Relaxed surfaces of ThNCl (R-3m)

Miller indices refer to the conventional cell with roughly a = 4.0 Å, c = 28.5 Å. A slab's termination, or an adsorbate's site, needn't be the most stable one. Unless it was free, the lattice is the bulk crystal's, which may come from another functional.

A (0001) slab (4 Cl, 4 N and 4 Th atoms), relaxed in r2SCAN+rVV10:
12
Lattice="4.0121 0 0 -2.006 3.4746 0 0 0 31.7208" pbc="T T F"
Cl 0 0 7.802
Th 2.006 1.158 9.657
N 0 2.316 10.224
N 2.006 1.158 12.018
Th 0 2.316 12.584
Cl 0 0 14.433
Cl 0 2.316 17.288
Th 0 0 19.136
N 2.006 1.158 19.703
N 0 0 21.497
Th 2.006 1.158 22.063
Cl 0 2.316 23.919

A (0001) slab (6 Cl, 6 N and 6 Th atoms), relaxed in r2SCAN+rVV10 with the first 6 atoms held:
18
Lattice="4.0121 0 0 -2.006 3.4746 0 0 0 41.2023" pbc="T T F"
Cl 0 2.316 17.292
Th 0 0 19.136
N 2.006 1.158 19.701
N 0 0 21.501
Th 2.006 1.158 22.066
Cl 0 2.316 23.911
Cl 0 0 7.802
Th 2.006 1.158 9.657
N 0 2.316 10.224
N 2.006 1.158 12.018
Th 0 2.316 12.584
Cl 0 0 14.433
Cl 2.006 1.158 26.769
Th 0 2.316 28.618
N 0 0 29.184
N 0 2.316 30.978
Th 0 0 31.545
Cl 2.006 1.158 33.4
